Relaxed crystal structures

In2TeSe5 (P-3m1), relaxed in r2SCAN+rVV10:
{"group": "P-3m1", "cell": {"a": 3.888, "c": 16.025}, "sites": [["In", "2d", "1/3", "2/3", 0.3744], ["Te", "1a", 0, 0, 0], ["Se", "1b", 0, 0, 0.5], ["Se", "2c", 0, 0, 0.2831], ["Se", "2d", "1/3", "2/3", 0.8947]]}

In2TeSe4 (C2), relaxed in r2SCAN+rVV10:
{"group": "C2", "cell": {"a": 19.556, "b": 4.084, "c": 7.064, "beta": 134.2}, "sites": [["Te", "2a", 0, 0.05, 0], ["Se", "4c", 0.1431, 0.4633, 0.3193], ["In", "4c", 0.1996, 0.4844, 0.0819], ["Se", "4c", 0.1297, -0.0176, 0.7517]]}

In2TeSe5 (P1), relaxed in r2SCAN+rVV10:
{"group": "P1", "cell": {"a": 6.657, "b": 6.904, "c": 7.003, "alpha": 112.66, "beta": 108.39, "gamma": 111.23}, "sites": [["Te", "1a", 0.956, 0.975, 0.931], ["In", "1a", 0.7555, 0.1975, 0.449], ["In", "1a", 0.1838, 0.7262, 0.481], ["Se", "1a", 0.3548, 0.2628, 0.3937], ["Se", "1a", 0.2097, 0.1516, 0.6259], ["Se", "1a", 0.5642, 0.7858, 0.4273], ["Se", "1a", 0.1412, 0.6646, 0.8194], ["Se", "1a", 0.7776, 0.2755, 0.1127]]}

In2TeSe5 (P-1), relaxed in r2SCAN+rVV10:
{"group": "P-1", "cell": {"a": 6.47, "b": 6.344, "c": 58.654, "alpha": 92.33, "beta": 86.52, "gamma": 107.64}, "sites": [["Te", "2i", 0.2492, 0.2382, 0.0437], ["Te", "2i", 0.7476, 0.7147, 0.1311], ["Te", "2i", 0.2461, 0.1914, 0.2185], ["Te", "2i", 0.7437, 0.6666, 0.3059], ["Te", "2i", 0.2425, 0.1526, 0.3934], ["In", "2i", 0.6228, 0.8594, 0.0654], ["In", "2i", 0.8757, 0.6171, 0.022], ["In", "2i", 0.1212, 0.3358, 0.1528], ["In", "2i", 0.3741, 0.0936, 0.1094], ["In", "2i", 0.6198, 0.8127, 0.2402], ["In", "2i", 0.8725, 0.5701, 0.1968], ["In", "2i", 0.115, 0.2852, 0.3277], ["In", "2i", 0.3714, 1.0465, 0.2841], ["In", "2i", 0.6374, 0.79, 0.4154], ["In", "2i", 0.8637, 0.5243, 0.3717], ["Se", "2i", 0.6643, 0.4617, 0.0602], ["Se", "2i", 0.8342, 0.0148, 0.0272], ["Se", "2i", 0.1627, 0.9381, 0.1476], ["Se", "2i", 0.3326, 0.4913, 0.1146], ["Se", "2i", 0.661, 0.4149, 0.235], ["Se", "2i", 0.8311, 0.9679, 0.202], ["Se", "2i", 0.1603, 0.8896, 0.3223], ["Se", "2i", 0.3286, 0.4437, 0.2896], ["Se", "2i", 0.6548, 0.3779, 0.4101], ["Se", "2i", 0.8309, 0.9262, 0.3756], ["Se", "2i", 0.2236, 0.8772, 0.0719], ["Se", "2i", 0.2748, 0.5993, 0.0155], ["Se", "2i", 0.722, 0.3537, 0.1593], ["Se", "2i", 0.7733, 0.0757, 0.1029], ["Se", "2i", 0.2206, 0.8302, 0.2467], ["Se", "2i", 0.2716, 0.5522, 0.1903], ["Se", "2i", 0.7176, 0.3072, 0.334], ["Se", "2i", 0.7704, 1.0291, 0.2776], ["Se", "2i", 0.2202, 0.7627, 0.4181], ["Se", "2i", 0.2661, 0.5035, 0.3653], ["Se", "2i", 0.7928, 1.0183, 0.4508], ["Se", "2i", 0.609, 0.7297, 0.4762], ["Se", "2i", 0.848, 0.7096, 0.5058], ["Se", "2i", 0.3749, 0.1803, 0.4659], ["Se", "2i", 0.2107, 0.7929, 0.4587]]}

In2TeSe5 (P1), relaxed in r2SCAN+rVV10:
{"group": "P1", "cell": {"a": 9.933, "b": 4.093, "c": 35.123, "alpha": 90.57, "beta": 84.9, "gamma": 79}, "sites": [["Te", "1a", 0, 0.05, 0], ["Te", "1a", 0.4455, 0.3447, 0.147], ["Te", "1a", 0.8944, 0.6353, 0.2919], ["Te", "1a", 0.3429, 0.9257, 0.4367], ["Te", "1a", 0.7917, 0.2162, 0.5815], ["Te", "1a", 0.2367, 0.492, 0.7285], ["In", "1a", 0.355, 0.2995, 0.0086], ["In", "1a", 0.8004, 0.5973, 0.1576], ["In", "1a", 0.2489, 0.8886, 0.3035], ["In", "1a", 0.6972, 0.179, 0.4484], ["In", "1a", 0.1451, 0.4678, 0.5931], ["In", "1a", 0.5882, 0.757, 0.7355], ["In", "1a", 0.6515, 0.6572, 0.9933], ["In", "1a", 0.0938, 0.9567, 0.1353], ["In", "1a", 0.5414, 0.249, 0.2798], ["In", "1a", 0.9897, 0.5397, 0.4247], ["In", "1a", 0.4381, 0.8287, 0.5702], ["In", "1a", 0.885, 0.1203, 0.7171], ["Se", "1a", 0.1167, 0.4072, 0.0458], ["Se", "1a", 0.5583, 0.7057, 0.1932], ["Se", "1a", 1.0052, -0.0024, 0.3383], ["Se", "1a", 0.4534, 0.2884, 0.4832], ["Se", "1a", 0.902, 0.5788, 0.628], ["Se", "1a", 0.351, 0.8617, 0.7733], ["Se", "1a", 0.8859, 0.5073, 0.9548], ["Se", "1a", 0.3372, 0.8041, 0.1008], ["Se", "1a", 0.7861, 0.0953, 0.2456], ["Se", "1a", 0.2344, 0.3857, 0.3905], ["Se", "1a", 0.6817, 0.6767, 0.5355], ["Se", "1a", 0.1271, -0.0397, 0.6822], ["Se", "1a", 0.4108, 0.7702, 0.9618], ["Se", "1a", 0.8453, 0.0709, 0.1099], ["Se", "1a", 0.2909, 0.3632, 0.2558], ["Se", "1a", 0.7391, 0.6536, 0.4007], ["Se", "1a", 0.1886, -0.0579, 0.5456], ["Se", "1a", 0.6406, 0.2284, 0.6889], ["Se", "1a", 0.5946, 0.1876, 0.0395], ["Se", "1a", 0.0488, 0.4798, 0.1828], ["Se", "1a", 0.4989, 0.7705, 0.3276], ["Se", "1a", 0.9473, 0.0611, 0.4725], ["Se", "1a", 0.394, 0.3512, 0.618], ["Se", "1a", 0.8331, 0.648, 0.7643], ["Se", "1a", 0.3266, 0.2886, 0.8677], ["Se", "1a", 0.5273, 0.8807, 0.8479], ["Se", "1a", 0.6729, 0.0155, 0.8936], ["Se", "1a", 0.8279, 0.2712, 0.8557], ["Se", "1a", 0.0323, 0.8852, 0.8405], ["Se", "1a", 0.1573, -0.0017, 0.8926]]}

In2TeSe5 (P1), relaxed in r2SCAN+rVV10:
{"group": "P1", "cell": {"a": 12.526, "b": 4.138, "c": 6.812, "alpha": 90.96, "beta": 138.59, "gamma": 97.88}, "sites": [["In", "1a", 0.0924, 0.054, 0.9442], ["In", "1a", 1.0404, 0.5519, 0.3183], ["Se", "1a", 0.2649, 0.6455, 0.3319], ["Se", "1a", 0.8661, 0.9725, 0.9285], ["Se", "1a", 0.2349, 0.192, 0.7781], ["Se", "1a", 0.8913, 0.5159, 0.4754], ["Te", "1a", 0.515, 0.5914, 0.2629], ["Se", "1a", 0.6319, 0.6616, 1.0798]]}

In2TeSe4 (P-1), relaxed in r2SCAN+rVV10:
{"group": "P-1", "cell": {"a": 4.032, "b": 6.845, "c": 7.28, "alpha": 77.21, "beta": 80.16, "gamma": 90.41}, "sites": [["In", "1a", 0, 0, 0], ["In", "1e", 0.5, 0.5, 0], ["Te", "1g", 0, 0.5, 0.5], ["Se", "2i", 0.9106, 0.2911, 0.2238], ["Se", "2i", 0.3975, 0.7925, 0.2174]]}

In2TeSe5 (P21212), relaxed in r2SCAN+rVV10:
{"group": "P2_12_12", "cell": {"a": 8.349, "b": 8.66, "c": 6.733}, "sites": [["Te", "2a", 0, 0, 0.9501], ["Se", "2a", 0, 0, 0.5801], ["In", "2b", 0, 0.5, 0.2275], ["In", "2b", 0, 0.5, 0.7245], ["Se", "4c", 0.1269, 0.3037, 0.9753], ["Se", "4c", 0.2973, 0.1271, 0.5249]]}

InTeSe2 (P42212), relaxed in r2SCAN+rVV10:
{"group": "P4_22_12", "cell": {"a": 8.68, "c": 6.698}, "sites": [["In", "4d", 0, 0.5, 0.0224], ["Te", "4c", 0, 0, 0.2015], ["Se", "8g", 0.1249, 0.6964, 0.773]]}

In2Se3 (R3m), relaxed in r2SCAN+rVV10:
{"group": "R3m", "cell": {"a": 4.027, "c": 31.697}, "sites": [["Se", "3a", 0, 0, 0], ["In", "3a", 0, 0, 0.0796], ["Se", "3a", "1/3", "2/3", 0.1182], ["In", "3a", "1/3", "2/3", 0.9478], ["Se", "3a", "2/3", "1/3", 0.9058]]}

In2TeSe5 (P1), relaxed in r2SCAN+rVV10:
{"group": "P1", "cell": {"a": 10.581, "b": 4.08, "c": 32.095, "alpha": 91.98, "beta": 91.56, "gamma": 81.34}, "sites": [["Se", "1a", 0.2222, 0.8889, 0], ["Se", "1a", 0.5618, 0.2185, -0.0016], ["Se", "1a", 0.8964, 0.559, 0.0021], ["In", "1a", 0.1216, 0.4421, 0.0436], ["In", "1a", 0.4513, 0.7778, 0.039], ["In", "1a", 0.786, 0.1203, 0.043], ["Se", "1a", 0.0109, 0.0193, 0.094], ["Se", "1a", 0.3469, 0.3558, 0.092], ["Se", "1a", 0.6745, 0.6944, 0.0919], ["In", "1a", 0.0114, 0.1014, 0.1727], ["In", "1a", 0.344, 0.4357, 0.1708], ["In", "1a", 0.6773, 0.7673, 0.1709], ["Se", "1a", 0.1257, 0.5616, 0.2093], ["Se", "1a", 0.457, 0.8965, 0.208], ["Se", "1a", 0.7889, 0.2294, 0.2084], ["Se", "1a", 0.0194, 0.1197, 0.3018], ["Se", "1a", 0.3553, 0.4489, 0.3008], ["Se", "1a", 0.6899, 0.783, 0.302], ["In", "1a", 0.2467, 1.0068, 0.3418], ["In", "1a", 0.5808, 0.341, 0.3428], ["In", "1a", 0.9146, 0.6762, 0.3443], ["Se", "1a", 0.1392, 0.5865, 0.3937], ["Se", "1a", 0.4709, 0.9154, 0.3928], ["Se", "1a", 0.8051, 0.2518, 0.3953], ["In", "1a", 0.1385, 0.673, 0.4724], ["In", "1a", 0.47, 0.9954, 0.4713], ["In", "1a", 0.8066, 0.3306, 0.4742], ["Se", "1a", 0.252, 1.1343, 0.5094], ["Se", "1a", 0.5817, 0.4552, 0.5089], ["Se", "1a", 0.9207, 0.7903, 0.5117], ["Se", "1a", 1.0224, 1.1197, 0.6261], ["Se", "1a", 0.5226, 1.1054, 0.6225], ["Se", "1a", 0.1929, 0.6957, 0.6014], ["Se", "1a", 0.702, 0.7019, 0.6002], ["Te", "1a", 0.3616, 0.7894, 0.6573], ["Te", "1a", 0.8602, 0.7995, 0.6594], ["Se", "1a", 0.0117, 0.8261, 0.7533], ["Se", "1a", 0.5096, 0.828, 0.7533], ["Se", "1a", 0.1826, 0.4157, 0.7249], ["Se", "1a", 0.6815, 0.417, 0.7255], ["Te", "1a", 0.3429, 0.5059, 0.7844], ["Te", "1a", 0.845, 0.5034, 0.7844], ["Se", "1a", -0.0089, 0.5404, 0.8805], ["Se", "1a", 0.4951, 0.5467, 0.8774], ["Se", "1a", 0.1685, 1.1277, 0.8556], ["Se", "1a", 0.6656, 1.1291, 0.8489], ["Te", "1a", 0.3364, 0.2207, 0.9117], ["Te", "1a", 0.8213, 0.2238, 0.9093]]}

In2TeSe5 (P1), relaxed in r2SCAN+rVV10:
{"group": "P1", "cell": {"a": 7.922, "b": 7.039, "c": 34.206, "alpha": 91.69, "beta": 89.58, "gamma": 90.29}, "sites": [["Se", "1a", 0, 0.6667, 0], ["Se", "1a", 0.4987, 0.6666, 0.0004], ["Se", "1a", 0.2579, 0.1696, 0.0018], ["Se", "1a", 0.7554, 0.1631, 0.0001], ["In", "1a", 0.0013, 0.3425, 0.0395], ["In", "1a", 0.5087, 0.3437, 0.0404], ["In", "1a", 0.2489, 0.841, 0.0404], ["In", "1a", 0.7502, 0.8418, 0.0395], ["Se", "1a", -0.001, 0.0136, 0.0882], ["Se", "1a", 0.4999, 0.0128, 0.0882], ["Se", "1a", 0.2506, 0.5126, 0.088], ["Se", "1a", 0.7522, 0.5147, 0.0883], ["In", "1a", -0.0052, 0.0021, 0.162], ["In", "1a", 0.494, 0.002, 0.162], ["In", "1a", 0.2422, 0.5033, 0.1619], ["In", "1a", 0.7423, 0.5018, 0.1622], ["Se", "1a", -0.0086, 0.3383, 0.1977], ["Se", "1a", 0.4904, 0.3383, 0.1977], ["Se", "1a", 0.2426, 0.8385, 0.198], ["Se", "1a", 0.7427, 0.8383, 0.1977], ["Se", "1a", -0.0111, 0.0257, 0.2864], ["Se", "1a", 0.4915, 0.0258, 0.2862], ["Se", "1a", 0.2405, 0.5255, 0.286], ["Se", "1a", 0.7411, 0.525, 0.2865], ["In", "1a", -0.0102, 0.7005, 0.3256], ["In", "1a", 0.4902, 0.7008, 0.3253], ["In", "1a", 0.2396, 0.2009, 0.325], ["In", "1a", 0.7396, 0.2002, 0.3262], ["Se", "1a", -0.0107, 0.3726, 0.3741], ["Se", "1a", 0.4878, 0.3721, 0.3736], ["Se", "1a", 0.2378, 0.8712, 0.3729], ["Se", "1a", 0.7372, 0.8726, 0.3746], ["In", "1a", -0.0157, 0.3654, 0.448], ["In", "1a", 0.4826, 0.3623, 0.4474], ["In", "1a", 0.2294, 0.8607, 0.4466], ["In", "1a", 0.7293, 0.8651, 0.4487], ["Se", "1a", -0.0207, 0.7015, 0.484], ["Se", "1a", 0.4756, 0.6973, 0.4833], ["Se", "1a", 0.2326, 0.194, 0.4827], ["Se", "1a", 0.7317, 0.2037, 0.484], ["Te", "1a", 0.8, 0.1473, 0.6161], ["Te", "1a", 0.294, 0.6579, 0.6179], ["Se", "1a", 0.1065, 0.1462, 0.5904], ["Se", "1a", 0.6025, 0.6338, 0.5931], ["Se", "1a", 0.1287, 0.4594, 0.5667], ["Se", "1a", 0.6456, 0.9341, 0.565], ["Te", "1a", 0.5952, 0.439, 0.7153], ["Te", "1a", 0.0902, 0.9428, 0.7157], ["Se", "1a", 0.9062, 0.4317, 0.691], ["Se", "1a", 0.4029, 0.9311, 0.6921], ["Se", "1a", 0.9201, 0.7452, 0.6647], ["Se", "1a", 0.4237, 0.2401, 0.6646], ["Te", "1a", 0.397, 0.7313, 0.8146], ["Te", "1a", 0.8904, 0.2313, 0.8142], ["Se", "1a", 0.7074, 0.718, 0.7903], ["Se", "1a", 0.2035, 0.223, 0.7918], ["Se", "1a", 0.7236, 1.0281, 0.7629], ["Se", "1a", 0.2254, 0.5319, 0.7641], ["Te", "1a", 0.1873, 0.9979, 0.9142], ["Te", "1a", 0.7216, 0.5077, 0.9155], ["Se", "1a", 0.4966, 1.0137, 0.894], ["Se", "1a", 1.0194, 0.5017, 0.8853], ["Se", "1a", 0.5226, 0.3324, 0.8684], ["Se", "1a", 1.0257, 0.8172, 0.8594]]}

In2TeSe5 (P3m1), relaxed in r2SCAN+rVV10:
{"group": "P3m1", "cell": {"a": 4.005, "c": 31.669}, "sites": [["In", "1a", 0, 0, 0], ["In", "1a", 0, 0, 0.3097], ["In", "1b", "1/3", "2/3", 0.4418], ["In", "1c", "2/3", "1/3", 0.132], ["Te", "1a", 0, 0, 0.8166], ["Te", "1b", "1/3", "2/3", 0.6261], ["Se", "1a", 0, 0, 0.0797], ["Se", "1a", 0, 0, 0.3894], ["Se", "1a", 0, 0, 0.5746], ["Se", "1b", "1/3", "2/3", 0.1745], ["Se", "1b", "1/3", "2/3", 0.7651], ["Se", "1b", "1/3", "2/3", 0.961], ["Se", "1c", "2/3", "1/3", 0.2708], ["Se", "1c", "2/3", "1/3", 0.4843], ["Se", "1c", "2/3", "1/3", 0.678], ["Se", "1c", "2/3", "1/3", 0.8684]]}

In2TeSe5 (P-3m1), relaxed in r2SCAN+rVV10:
{"group": "P-3m1", "cell": {"a": 3.951, "c": 15.663}, "sites": [["In", "2d", "1/3", "2/3", 0.3816], ["Te", "1a", 0, 0, 0], ["Se", "1b", 0, 0, 0.5], ["Se", "2d", "1/3", "2/3", 0.704], ["Se", "2d", "1/3", "2/3", 0.1055]]}
